Relaxed crystal structures

HgCd2Te3 (Cmc21), relaxed in r2SCAN:
{"group": "Cmc2_1", "cell": {"a": 13.9, "b": 8.025, "c": 7.608}, "sites": [["Cd", "8b", 0.1669, 0.1666, 0], ["Hg", "4a", 0, 0.3333, 0.4987], ["Te", "8b", 0.1669, 0.1663, 0.6261], ["Te", "4a", 0, 0.3328, 0.1243]]}
